Relaxed structures from a DFT study of the intrinsic stacking fault on (111) in a random zinc-blende GaAs0.917Bi0.083 alloy

They can include metastable forms and reference structures, such as a clean host or a free molecule. Learned potentials proposed many of the starting structures, and made any amorphous part.

The alloy (As66Bi6Ga72), relaxed in r2SCAN:
144
Lattice="12.1411 -7.0097 0 0 14.0193 0 2.0235 1.1683 19.8599" pbc="T T T"
Ga 12.097 -2.339 0.174
Ga 8.113 -2.362 0.399
Ga 2.018 1.16 0.417
Ga 10.117 1.176 0.418
Ga 12.174 4.677 0.398
Ga 3.926 4.752 0.418
Ga 2.026 8.232 0.387
Ga 6.079 8.175 0.419
Ga 10.144 8.175 0.43
Ga 4.041 11.664 0.401
Ga 6.052 1.016 0.49
Ga 8.237 4.761 0.466
Bi 12.116 -2.346 2.827
As 2.05 8.265 2.84
As 8.062 -2.343 2.872
As 2.04 1.133 2.886
As 6.061 1.16 2.929
As 10.098 1.207 2.896
As 4.104 4.671 2.863
As 8.124 4.684 2.914
As 12.138 4.672 2.87
As 10.099 8.126 2.899
As 6.084 8.178 2.887
As 4.05 11.685 2.872
Ga 2.169 5.947 3.58
Ga 6.062 -1.172 3.693
Ga 4.037 2.335 3.729
Ga 8.085 2.357 3.716
Ga 12.143 2.35 3.718
Ga 6.105 5.843 3.699
Ga 10.125 5.819 3.743
Ga 8.103 9.345 3.722
Ga 4.071 9.363 3.694
Ga 2.021 12.831 3.68
Ga 12.135 -4.839 3.776
Ga 9.971 -1.087 3.778
As 1.997 12.872 6.15
As 12.104 -4.75 6.245
As 6.09 -1.161 6.153
As 10.031 -1.156 6.246
As 4.069 2.288 6.219
As 8.097 2.336 6.206
As 12.112 2.389 6.205
Bi 2.034 5.839 6.223
As 6.127 5.823 6.186
As 10.118 5.839 6.216
As 8.097 9.343 6.206
As 4.072 9.372 6.169
Ga 4.051 11.728 6.846
Ga 8.041 -2.347 7.046
Ga 6.094 1.139 7.031
Ga 8.124 4.662 7.039
Ga 12.136 4.712 7.03
Ga 6.082 8.158 7.006
Ga 11.977 -2.43 7.066
Ga 2.021 1.158 7.058
Ga 10.113 1.181 7.059
Ga 4.211 4.58 7.095
Ga 10.086 8.143 7.065
Ga 2.015 8.351 7.072
As 12.109 -2.359 9.539
As 8.119 -2.339 9.52
As 1.992 1.207 9.54
As 6.109 1.195 9.524
As 10.134 1.175 9.535
As 8.101 4.664 9.526
As 12.088 4.706 9.513
As 1.976 8.147 9.52
As 6.116 8.101 9.481
As 10.094 8.177 9.543
Bi 4.04 11.711 9.507
As 4.092 4.63 9.551
Ga 4.061 9.163 10.246
Ga 10.116 -1.169 10.341
Ga 8.121 2.349 10.348
Ga 12.143 2.382 10.339
Ga 2.033 5.789 10.288
Ga 8.076 9.353 10.347
Ga 12.107 -4.667 10.366
Ga 6.219 -1.086 10.431
Ga 4.055 2.304 10.363
Ga 6.092 5.8 10.371
Ga 10.082 5.85 10.363
Ga 1.864 12.941 10.427
As 12.129 -4.681 12.837
As 10.098 -1.168 12.799
As 4.037 2.318 12.819
As 8.101 2.339 12.82
As 12.1 2.366 12.784
As 2.03 5.775 12.768
As 6.097 5.796 12.841
As 10.107 5.848 12.836
As 8.135 9.363 12.81
As 6.128 -1.1 12.888
Bi 4.061 9.335 12.885
As 1.963 12.922 12.88
Ga 12.153 -0.003 13.469
Ga 10.137 -3.497 13.637
Ga 2.006 3.468 13.641
Ga 6.067 3.46 13.617
Ga 10.101 3.505 13.63
Ga 8.091 7.035 13.635
Ga 4.045 0.006 13.666
Ga 8.135 0.046 13.698
Ga 4.047 6.825 13.732
Ga 12.093 7.039 13.701
Ga 1.873 10.612 13.7
Ga 6.236 10.613 13.728
As 10.068 -3.558 16.11
As 4.047 0.013 16.133
Bi 12.139 -0.006 16.127
As 2.045 3.452 16.12
As 6.051 3.476 16.072
As 10.119 3.532 16.091
As 8.093 7.039 16.089
As 8.063 0.007 16.169
As 4.09 6.969 16.186
As 12.124 7.014 16.167
As 6.103 10.537 16.18
As 2.02 10.593 16.153
Ga 8.074 4.689 16.748
Ga 4.066 11.721 16.941
Ga 12.116 -2.537 16.961
Ga 8.112 -2.328 17.008
Ga 2.028 1.144 16.964
Ga 6.053 1.171 16.966
Ga 9.977 1.263 17.034
Ga 4.061 4.635 16.966
Ga 12.123 4.689 16.996
Ga 6.096 8.18 16.954
Ga 10.101 8.157 16.973
Ga 2.162 8.288 16.982
As 12.111 -2.393 19.397
As 6.047 1.133 19.446
As 2.03 1.166 19.442
As 4.025 4.649 19.413
Bi 8.112 4.667 19.401
As 2.045 8.227 19.424
As 6.056 8.226 19.434
As 10.144 8.22 19.449
As 4.055 11.704 19.41
As 8.106 -2.338 19.467
As 10.12 1.147 19.49
As 12.185 4.682 19.461

The alloy (As66Bi6Ga72), relaxed in r2SCAN:
144
Lattice="12.1411 -7.0097 0 0 14.0193 0 -2.0235 1.1683 19.8598" pbc="T T T"
Ga 12.095 -2.34 0.176
Ga 10.138 -5.838 0.421
Ga 8.101 -2.36 0.408
Ga 2.014 1.161 0.417
Ga 10.112 1.175 0.414
Ga 3.924 4.753 0.416
Ga 2.033 8.233 0.384
Ga 6.074 8.176 0.424
Ga 0.034 11.688 0.411
Ga 4.042 11.663 0.388
Ga 6.046 1.009 0.504
Ga 8.222 4.759 0.456
Bi -0.019 4.659 2.828
As 2.068 8.265 2.837
As 4.063 -2.336 2.857
As 8.047 -2.343 2.885
As 2.044 1.133 2.886
As 6.058 1.149 2.946
As 10.092 1.201 2.887
As 4.108 4.673 2.861
As 8.109 4.683 2.901
As 10.097 8.138 2.887
As 6.078 8.184 2.896
As 0.01 11.682 2.883
Ga 2.174 5.948 3.578
Ga 8.098 -4.674 3.729
Ga 2.059 -1.188 3.679
Ga 6.047 -1.182 3.738
Ga 4.037 2.341 3.73
Ga 8.081 2.358 3.711
Ga 10.109 5.827 3.701
Ga 6.1 5.852 3.71
Ga 0.006 9.338 3.696
Ga 4.074 9.383 3.713
Ga 9.968 -1.097 3.766
Ga -0.003 2.165 3.778
As 2.053 -1.149 6.149
As 6.064 -1.178 6.214
As 10.028 -1.174 6.23
As -0.031 2.247 6.25
As 4.07 2.301 6.218
As 8.09 2.342 6.198
Bi 2.034 5.843 6.22
As 6.116 5.841 6.201
As 10.095 5.854 6.159
As 8.087 9.34 6.215
As -0.02 9.368 6.171
As 4.078 9.397 6.2
Ga -0.003 11.729 6.843
Ga 4.047 -2.308 7.03
Ga 6.088 1.144 7.029
Ga 10.102 1.164 7.021
Ga 8.12 4.677 7.021
Ga 6.067 8.175 7.046
Ga 8.045 -2.355 7.063
Ga 2.038 1.156 7.063
Ga -0.159 4.573 7.051
Ga 4.205 4.588 7.113
Ga 10.079 8.14 7.058
Ga 2.038 8.352 7.075
As 10.068 -5.813 9.537
As 8.081 -2.351 9.539
As 4.084 -2.324 9.511
As 10.073 1.098 9.488
As 2.059 1.203 9.547
As 6.087 1.165 9.515
As -0.016 4.631 9.52
As 8.045 4.694 9.506
As 2.072 8.151 9.526
As 6.051 8.18 9.532
Bi 0 11.714 9.505
As 4.083 4.649 9.573
Ga 6.081 -1.167 10.336
Ga 10.118 -1.224 10.339
Ga 8.102 2.363 10.311
Ga 2.028 5.802 10.312
Ga -0.013 9.168 10.251
Ga 2.179 -1.085 10.432
Ga -0.015 2.308 10.354
Ga 4.086 2.333 10.371
Ga 6.056 5.855 10.377
Ga 9.957 5.923 10.424
Ga 4.046 9.375 10.362
Ga 8.057 9.357 10.362
As 6.055 -1.169 12.797
As 10.119 -1.231 12.801
As -0.016 2.32 12.812
As 4.059 2.331 12.835
As 8.059 2.363 12.765
As 2.04 5.793 12.801
As 6.07 5.853 12.844
As 8.082 9.343 12.835
As 4.098 9.368 12.819
As 2.083 -1.102 12.888
As 10.056 5.91 12.879
Bi -0.001 9.334 12.889
Ga 8.1 0.005 13.481
Ga 6.097 -3.493 13.646
Ga 2.018 3.463 13.604
Ga 6.063 3.504 13.625
Ga 4.038 7.03 13.617
Ga 10.099 -3.544 13.65
Ga -0.002 0.007 13.661
Ga 4.092 0.038 13.703
Ga 9.961 3.603 13.707
Ga 0.007 6.824 13.733
Ga 8.052 7.045 13.707
Ga 2.185 10.61 13.721
As 10.142 -3.559 16.128
As 0.003 0.014 16.129
Bi 8.094 0 16.136
As 2.006 3.477 16.06
As 6.081 3.531 16.091
As 4.048 7.035 16.076
As 6.029 10.464 16.114
As 4.021 0.004 16.172
As 10.115 3.584 16.158
As 0.051 6.969 16.186
As 8.083 7.016 16.172
As 2.059 10.535 16.175
Ga 4.03 4.684 16.74
Ga 0.022 11.722 16.938
Ga 8.072 -2.531 16.966
Ga 4.067 -2.332 17.005
Ga 2.009 1.173 16.96
Ga 5.93 1.263 17.04
Ga 10.263 1.278 16.986
Ga 0.019 4.635 16.965
Ga 8.079 4.692 17.005
Ga 2.055 8.179 16.95
Ga 6.054 8.156 16.968
Ga 10.126 8.153 16.971
As 8.055 -2.386 19.401
As 1.995 1.135 19.442
As 10.139 1.219 19.429
As -0.025 4.649 19.412
Bi 4.054 4.656 19.395
As 2.01 8.225 19.43
As 6.089 8.22 19.446
As 10.12 8.174 19.446
As 0.005 11.705 19.407
As 4.055 -2.341 19.463
As 6.064 1.146 19.494
As 8.134 4.685 19.469

The alloy (As66Bi6Ga72), relaxed in r2SCAN:
144
Lattice="12.1411 -7.0097 0 0 14.0193 0 0 -2.3366 19.8574" pbc="T T T"
Ga 12.093 -2.341 0.177
Ga 10.139 -5.847 0.432
Ga 4.038 -2.351 0.389
Ga 8.101 -2.363 0.409
Ga 2.016 1.151 0.426
Ga 10.113 1.172 0.408
Ga 3.928 4.751 0.415
Ga 2.03 8.231 0.397
Ga 6.079 8.173 0.416
Ga 0.037 11.693 0.399
Ga 6.052 1.005 0.502
Ga 8.235 4.757 0.466
Bi 12.114 -2.346 2.828
As 10.097 -5.893 2.9
As 4.053 -2.319 2.858
As 8.048 -2.339 2.888
As 2.044 1.117 2.899
As 6.061 1.148 2.943
As 10.087 1.206 2.879
As 4.11 4.672 2.857
As 8.124 4.688 2.914
As 6.089 8.183 2.883
As 2.059 8.271 2.851
As 0.009 11.698 2.87
Ga 2.172 5.941 3.577
Ga 8.104 -4.672 3.73
Ga 2.041 -1.204 3.725
Ga 6.045 -1.181 3.739
Ga 4.038 2.335 3.718
Ga 8.08 2.36 3.713
Ga 12.125 2.362 3.678
Ga 10.127 5.819 3.745
Ga 6.106 5.852 3.702
Ga 4.091 9.395 3.676
Ga 12.139 -4.845 3.768
Ga 9.965 -1.084 3.773
As 12.08 2.409 6.147
As 4.107 9.422 6.145
As 12.11 -4.766 6.232
As 8.094 -4.676 6.215
As 2.027 -1.178 6.215
As 6.064 -1.175 6.216
As 10.024 -1.148 6.239
As 4.07 2.287 6.199
As 8.088 2.341 6.202
Bi 2.034 5.848 6.218
As 6.129 5.841 6.192
As 10.118 5.838 6.218
Ga 2.024 8.416 6.903
Ga 11.966 -2.443 7.028
Ga 4.061 -2.311 7.05
Ga 6.089 1.144 7.034
Ga 10.109 1.194 7.044
Ga 8.121 4.668 7.04
Ga 12.127 4.702 7.042
Ga 6.065 8.179 7.024
Ga 10.087 -5.879 7.063
Ga 8.046 -2.349 7.061
Ga 2.036 1.152 7.051
Ga 4.219 4.574 7.075
As 10.104 -5.858 9.54
As 12.061 -2.434 9.492
As 4.076 -2.303 9.537
As 8.092 -2.346 9.535
As 2.041 1.142 9.525
As 6.079 1.153 9.523
As 10.067 1.193 9.522
As 4.132 4.578 9.527
As 8.088 4.672 9.526
As 12.106 4.712 9.528
Bi 2.019 8.231 9.548
As 6.102 8.176 9.508
Ga 2.02 5.635 10.164
Ga 8.098 -4.683 10.339
Ga 2.018 -1.188 10.35
Ga 10.111 -1.146 10.322
Ga 0.005 2.266 10.343
Ga 6.093 -1.158 10.355
Ga 4.064 2.275 10.376
Ga 8.059 2.346 10.357
Ga 11.972 2.436 10.443
Ga 6.08 5.853 10.358
Ga 10.09 5.85 10.36
Ga 4.211 9.435 10.445
As 8.078 -4.679 12.799
As 2.01 -1.181 12.811
As 6.078 -1.167 12.825
As 10.078 -1.144 12.772
As 0.006 2.264 12.803
As 4.067 2.279 12.843
As 8.083 2.344 12.831
Bi 2.028 5.822 12.826
As 10.106 5.836 12.834
As 6.121 5.86 12.817
As 12.074 2.41 12.891
As 4.113 9.416 12.896
Ga 10.126 -3.506 13.477
Ga 4.042 -0.05 13.623
Ga 8.082 0.001 13.624
Ga 6.065 3.526 13.629
Ga 8.119 7.018 13.647
Ga 12.123 -7.054 13.656
Ga 6.119 -3.46 13.702
Ga 11.996 0.091 13.689
Ga 2.027 3.329 13.733
Ga 10.064 3.539 13.704
Ga 4.201 7.1 13.709
Ga 2.023 10.525 13.659
Bi 10.117 -3.504 16.134
As 0.022 -0.05 16.13
As 4.028 -0.025 16.075
As 8.101 0.03 16.088
As 6.07 3.535 16.086
As 8.05 6.96 16.115
As 0.001 7.09 16.144
As 2.026 10.533 16.128
As 6.043 -3.494 16.17
As 2.07 3.471 16.187
As 10.101 3.515 16.168
As 4.077 7.031 16.165
Ga 6.055 1.184 16.748
Ga 2.045 8.219 16.934
Ga 10.092 -6.036 16.969
Ga 4.031 -2.33 16.962
Ga 7.954 -2.24 17.035
Ga 2.039 1.133 16.97
Ga 10.105 1.188 16.992
Ga 4.075 4.679 16.952
Ga 8.077 4.653 16.972
Ga 0.144 4.788 16.984
Ga 6.086 8.186 16.998
Ga 0.006 11.661 16.965
As 10.08 -5.899 19.405
As 4.022 -2.37 19.44
As 1.999 1.138 19.419
Bi 6.088 1.15 19.402
As 0.023 4.721 19.426
As 4.032 4.72 19.431
As 8.118 4.71 19.446
As 2.03 8.196 19.404
As 0.004 11.68 19.44
As 8.091 -2.364 19.488
As 10.164 1.177 19.46
As 6.076 8.172 19.46

The alloy (As66Bi6Ga72), relaxed in r2SCAN:
144
Lattice="12.1411 -7.0097 0 0 14.0193 0 -2.0235 1.1683 19.8599" pbc="T T T"
Ga 12.102 -2.337 0.2
Ga 10.145 -5.845 0.436
Ga 8.101 -2.363 0.412
Ga 2.018 1.164 0.406
Ga 10.107 1.171 0.401
Ga 3.93 4.755 0.423
Ga 2.032 8.23 0.392
Ga 6.089 8.169 0.397
Ga 0.036 11.686 0.406
Ga 4.043 11.664 0.399
Ga 6.045 1.003 0.509
Ga 8.234 4.761 0.482
As 2.058 8.272 2.847
As 4.051 -2.334 2.873
As 8.039 -2.34 2.891
As 2.04 1.136 2.871
As 10.073 1.204 2.871
Bi -0.025 4.672 2.855
As 4.106 4.681 2.87
As 8.12 4.69 2.932
As 10.105 8.13 2.905
As 6.1 8.178 2.861
As 0.005 11.681 2.877
As 6.045 1.146 2.95
Ga 2.176 5.958 3.592
Ga 8.105 -4.675 3.718
Ga 6.038 -1.182 3.743
Ga 4.023 2.342 3.72
Ga 8.065 2.353 3.708
Ga 10.134 5.822 3.737
Ga 6.104 5.864 3.708
Ga -0.025 9.342 3.682
Ga 4.104 9.362 3.674
Ga 2.034 12.84 3.675
Ga 9.953 -1.08 3.765
Ga 0.007 2.169 3.775
As 2.021 -1.149 6.132
As -0.052 9.379 6.139
As 4.113 9.368 6.134
As 6.061 -1.18 6.21
As 10.017 -1.159 6.217
As -0.022 2.254 6.232
As 4.06 2.295 6.192
As 8.068 2.332 6.181
As 10.13 5.847 6.197
Bi 2.044 5.853 6.227
As 6.121 5.854 6.188
As 8.096 9.337 6.187
Ga 2.043 10.515 6.808
Ga 6.093 -3.494 7.021
Ga 10.11 -3.517 7.011
Ga 4.043 -0.03 7.01
Ga 6.059 3.516 7.012
Ga 10.073 3.53 6.976
Ga 8.127 7.008 7.023
Ga -0.168 7.084 7.029
Ga 8.036 0.013 7.06
Ga 2.019 3.327 7.084
Ga 4.211 7.105 7.108
Ga 0 13.966 7.06
As 10.032 3.524 9.448
As 6.13 -3.513 9.505
As 10.116 -3.519 9.49
As -0.016 0.02 9.54
As 4.055 0.039 9.498
As 8.069 0 9.538
As 2.018 3.477 9.55
As 6.049 3.517 9.491
As -0.062 6.952 9.484
As 8.107 7.006 9.512
Bi 2.037 10.512 9.467
As 4.114 6.992 9.572
Ga -0.182 9.262 10.226
Ga 8.127 -4.684 10.341
Ga 6.041 -1.18 10.332
Ga 10.092 -1.211 10.331
Ga -0.025 2.344 10.348
Ga 8.052 2.356 10.302
Ga 2.022 5.846 10.314
Ga 2.032 -1.012 10.415
Ga 4.062 2.348 10.35
Ga 6.113 5.818 10.368
Ga 10.115 5.836 10.353
Ga 4.206 9.286 10.416
As 6.048 -1.18 12.804
As 10.111 -1.238 12.805
As -0.02 2.327 12.822
As 4.058 2.341 12.829
As 8.058 2.363 12.772
As 2.045 5.802 12.812
As 6.08 5.835 12.846
As 10.093 5.883 12.839
As 8.098 9.338 12.829
As 2.058 -1.085 12.884
Bi -0.014 9.348 12.876
As 4.127 9.357 12.867
Ga 8.093 0.004 13.485
Ga 2.016 3.468 13.611
Ga 6.067 3.495 13.641
Ga 4.053 7.018 13.642
Ga 6.119 -3.499 13.673
Ga 10.101 -3.544 13.668
Ga -0.01 0.012 13.679
Ga 4.082 0.042 13.688
Ga 9.959 3.601 13.729
Ga 0 6.832 13.72
Ga 8.078 7.027 13.669
Ga 2.185 10.617 13.703
As 10.141 -3.555 16.142
As -0.003 0.017 16.142
Bi 8.089 -0.002 16.142
As 2.005 3.483 16.069
As 6.074 3.53 16.103
As 4.052 7.028 16.096
As 8.096 7.01 16.143
As 6.041 10.465 16.135
As 4.012 0.005 16.159
As 10.109 3.588 16.175
As 0.047 6.979 16.175
As 2.056 10.537 16.163
Ga 4.029 4.681 16.763
Ga 2.053 8.182 16.947
Ga 0.023 11.722 16.943
Ga 8.078 -2.528 16.991
Ga 4.065 -2.329 16.999
Ga 2.007 1.174 16.96
Ga 5.922 1.258 17.038
Ga 10.26 1.278 16.988
Ga 0.018 4.645 16.967
Ga 8.073 4.696 17.008
Ga 6.071 8.147 16.96
Ga 10.121 8.154 16.975
As 8.065 -2.388 19.425
As 2 1.132 19.441
As 10.141 1.215 19.431
As -0.02 4.656 19.415
Bi 4.066 4.655 19.418
As 2.011 8.225 19.427
As 6.109 8.209 19.439
As 10.123 8.173 19.447
As 0.011 11.701 19.413
As 4.056 -2.341 19.46
As 6.06 1.139 19.49
As 8.135 4.685 19.471

The alloy (As66Bi6Ga72), relaxed in r2SCAN:
144
Lattice="12.1411 -7.0097 0 0 14.0193 0 0 -2.3366 19.8602" pbc="T T T"
Ga 12.097 -2.336 0.199
Ga 10.143 -5.846 0.436
Ga 4.04 -2.353 0.394
Ga 8.099 -2.36 0.415
Ga 2.017 1.164 0.405
Ga 10.105 1.173 0.401
Ga 3.923 4.757 0.433
Ga 2.029 8.234 0.393
Ga 6.085 8.173 0.406
Ga 0.035 11.691 0.399
Ga 6.048 1.007 0.504
Ga 8.237 4.761 0.475
As 2.058 8.269 2.847
As 10.104 -5.901 2.906
As 4.053 -2.334 2.865
As 8.044 -2.343 2.893
Bi 12.119 -2.344 2.853
As 2.043 1.129 2.874
As 6.055 1.142 2.946
As 10.075 1.2 2.871
As 4.103 4.677 2.879
As 8.126 4.683 2.924
As 6.1 8.176 2.87
As 0.008 11.682 2.871
Ga 2.171 5.958 3.605
Ga 8.109 -4.677 3.722
Ga 2.038 -1.187 3.684
Ga 6.04 -1.185 3.739
Ga 4.032 2.333 3.715
Ga 12.116 2.337 3.671
Ga 8.072 2.354 3.713
Ga 10.135 5.81 3.744
Ga 6.11 5.854 3.7
Ga 4.101 9.368 3.67
Ga 9.958 -1.084 3.768
Ga 0.003 2.162 3.766
As 2.024 -1.16 6.147
As 12.083 2.383 6.127
As 4.107 9.383 6.127
As 12.112 -4.759 6.219
As 8.1 -4.677 6.194
As 6.059 -1.179 6.205
As 10.017 -1.153 6.221
As 4.074 2.286 6.183
As 8.076 2.34 6.19
As 6.132 5.844 6.175
As 10.131 5.832 6.206
Bi 2.031 5.863 6.241
Ga 2.029 10.501 6.835
Ga 12.14 -7.065 7.049
Ga 6.091 -3.49 7.021
Ga 10.115 -3.51 7.025
Ga 4.046 -0.034 7.02
Ga 8.029 0.019 7.048
Ga 11.955 0.111 7.033
Ga 2.024 3.311 7.04
Ga 6.064 3.513 7.024
Ga 10.084 3.519 7.02
Ga 8.132 7.006 7.015
Ga 4.231 7.117 7.064
As 12.121 -6.991 9.522
As 6.123 -3.504 9.505
As 10.126 -3.505 9.51
As 4.062 0.038 9.512
As 8.06 0.013 9.521
As 12.065 0.001 9.487
As 2.03 3.465 9.493
As 6.06 3.512 9.511
As 10.055 3.501 9.511
As 4.136 7.01 9.515
As 8.114 7.002 9.499
Bi 2.026 10.491 9.506
Ga 2.026 5.856 10.126
Ga 8.117 -4.687 10.317
Ga 6.06 -1.174 10.349
Ga 10.08 -1.171 10.312
Ga 0.005 2.34 10.333
Ga 6.112 5.827 10.347
Ga 2.023 -1.017 10.393
Ga 8.054 2.341 10.351
Ga 11.975 2.267 10.42
Ga 4.058 2.354 10.356
Ga 10.119 5.832 10.354
Ga 4.215 9.277 10.434
As 8.083 -4.688 12.793
As 6.064 -1.174 12.829
As 10.069 -1.152 12.779
As 0 2.276 12.806
As 4.073 2.294 12.839
As 8.08 2.336 12.835
As 6.13 5.85 12.822
As 10.117 5.831 12.838
Bi 2.029 5.858 12.808
As 2.01 -1.154 12.851
As 12.08 2.372 12.88
As 4.106 9.382 12.894
Ga 10.119 -3.508 13.494
Ga 4.044 -0.034 13.645
Ga 8.074 -0.009 13.63
Ga 6.069 3.525 13.643
Ga 2.021 10.517 13.643
Ga 12.12 -7.039 13.678
Ga 6.113 -3.476 13.685
Ga 11.987 0.075 13.718
Ga 2.027 3.349 13.705
Ga 10.073 3.523 13.688
Ga 8.125 7.009 13.651
Ga 4.21 7.084 13.736
Bi 10.114 -3.51 16.148
As 0.018 -0.046 16.148
As 4.034 -0.02 16.093
As 8.095 0.025 16.095
As 6.074 3.53 16.098
As 8.055 6.956 16.121
As 2.025 10.528 16.118
As 6.038 -3.503 16.157
As 12.14 0.069 16.165
As 2.07 3.483 16.167
As 10.108 3.506 16.155
As 4.08 7.021 16.185
Ga 6.058 1.184 16.77
Ga 2.045 8.217 16.937
Ga 10.09 -6.036 16.991
Ga 4.03 -2.335 16.958
Ga 7.945 -2.246 17.034
Ga 2.039 1.148 16.964
Ga 10.101 1.185 16.995
Ga 8.086 4.647 16.97
Ga 4.075 4.671 16.962
Ga 0.143 4.779 16.995
Ga 6.09 8.184 17.002
Ga 0.007 11.657 16.963
As 10.082 -5.893 19.426
As 4.022 -2.371 19.439
As 1.999 1.155 19.415
Bi 6.085 1.159 19.424
As 0.021 4.722 19.436
As 4.032 4.721 19.439
As 8.126 4.71 19.445
As 2.031 8.2 19.407
As 0.004 11.681 19.439
As 8.083 -2.363 19.487
As 10.16 1.18 19.462
As 6.078 8.176 19.462

The alloy (As66Bi6Ga72), relaxed in r2SCAN:
144
Lattice="12.1411 -7.0097 0 0 14.0193 0 2.0235 1.1683 19.8609" pbc="T T T"
Ga 12.091 -2.338 0.186
Ga 8.103 -2.361 0.418
Ga 2.015 1.164 0.405
Ga 10.101 1.169 0.393
Ga 12.173 4.678 0.405
Ga 3.919 4.757 0.435
Ga 2.027 8.231 0.393
Ga 6.083 8.17 0.405
Ga 10.144 8.17 0.436
Ga 4.038 11.663 0.4
Ga 6.047 1.008 0.505
Ga 8.235 4.758 0.473
Bi 12.116 -2.341 2.842
As 2.061 8.274 2.848
As 8.052 -2.337 2.897
As 2.046 1.137 2.87
As 6.055 1.152 2.946
As 10.074 1.201 2.864
As 4.104 4.683 2.882
As 8.132 4.687 2.923
As 12.151 4.671 2.879
As 10.112 8.123 2.905
As 6.102 8.179 2.868
As 4.054 11.685 2.871
Ga 2.165 5.959 3.592
Ga 6.042 -1.177 3.729
Ga 4.031 2.34 3.722
Ga 12.113 2.329 3.676
Ga 8.075 2.357 3.711
Ga 10.138 5.815 3.747
Ga 6.116 5.857 3.699
Ga 8.114 9.342 3.713
Ga 4.104 9.365 3.683
Ga 2.039 12.842 3.676
Ga 12.151 -4.841 3.769
Ga 9.967 -1.077 3.776
As 12.079 2.364 6.135
As 4.108 9.372 6.142
As 2.02 12.873 6.133
As 12.119 -4.755 6.224
As 6.06 -1.171 6.191
As 10.028 -1.149 6.232
As 4.066 2.29 6.196
As 8.078 2.336 6.187
As 6.137 5.839 6.174
As 10.131 5.836 6.211
Bi 2.016 5.854 6.227
As 8.107 9.335 6.18
Ga 2.018 10.515 6.801
Ga 10.117 -3.511 7.011
Ga 4.046 -0.036 7.018
Ga 8.033 0.015 7.046
Ga 6.068 3.508 7.021
Ga 10.084 3.521 7.013
Ga 8.129 7.007 7.028
Ga 6.11 10.538 6.992
Ga 11.971 0.096 7.085
Ga 2.021 3.323 7.071
Ga 12.139 6.96 7.057
Ga 4.215 7.08 7.053
As 10.13 -3.51 9.491
As 4.063 0.032 9.512
As 8.063 0.005 9.519
As 2.021 3.469 9.533
As 6.065 3.503 9.506
As 10.051 3.508 9.499
As 4.128 6.955 9.502
As 8.11 7.008 9.518
As 12.123 7.036 9.536
Bi 2.02 10.517 9.457
As 6.161 10.534 9.464
As 12.079 -0.027 9.553
Ga 4.232 9.267 10.236
Ga 10.061 -1.201 10.334
Ga 4.059 2.346 10.346
Ga 8.06 2.332 10.341
Ga 2.044 5.833 10.289
Ga 8.134 9.348 10.325
Ga 12.126 -4.661 10.358
Ga 6.062 -1.17 10.358
Ga 11.985 2.283 10.378
Ga 6.114 5.811 10.364
Ga 10.121 5.836 10.36
Ga 2.026 13.011 10.412
As 12.127 -4.672 12.839
As 10.085 -1.185 12.804
As 6.091 -1.127 12.848
As 4.039 2.325 12.821
As 8.087 2.335 12.823
As 12.071 2.352 12.823
As 2.028 5.783 12.778
As 6.103 5.789 12.844
As 10.112 5.84 12.843
As 8.14 9.361 12.808
Bi 4.072 9.35 12.883
As 1.993 12.936 12.877
Ga 12.138 -0.016 13.495
Ga 2.009 3.471 13.648
Ga 6.062 3.46 13.634
Ga 8.096 7.034 13.637
Ga 10.132 -3.504 13.656
Ga 4.054 0.013 13.685
Ga 8.106 0.028 13.663
Ga 10.083 3.5 13.657
Ga 4.053 6.832 13.721
Ga 12.104 7.04 13.686
Ga 1.87 10.618 13.685
Ga 6.24 10.61 13.747
As 10.074 -3.558 16.124
As 4.055 0.019 16.146
As 8.049 0 16.143
Bi 12.137 -0.012 16.149
As 2.046 3.457 16.128
As 6.051 3.481 16.086
As 10.109 3.536 16.112
As 8.097 7.04 16.093
As 2.022 10.595 16.144
As 4.093 6.979 16.177
As 12.133 7.014 16.154
As 6.112 10.54 16.194
Ga 8.068 4.694 16.77
Ga 4.067 11.722 16.943
Ga 12.116 -2.54 16.983
Ga 8.117 -2.323 17.014
Ga 2.029 1.146 16.965
Ga 6.058 1.173 16.973
Ga 9.96 1.254 17.023
Ga 4.06 4.645 16.969
Ga 12.126 4.692 16.995
Ga 6.098 8.181 16.956
Ga 10.11 8.152 16.971
Ga 2.165 8.292 16.982
As 12.103 -2.396 19.419
As 6.045 1.132 19.449
As 2.026 1.163 19.441
As 4.02 4.656 19.417
Bi 8.102 4.663 19.424
As 2.042 8.227 19.426
As 6.052 8.224 19.436
As 10.148 8.211 19.446
As 4.051 11.701 19.413
As 8.103 -2.338 19.472
As 10.101 1.137 19.48
As 12.182 4.682 19.461
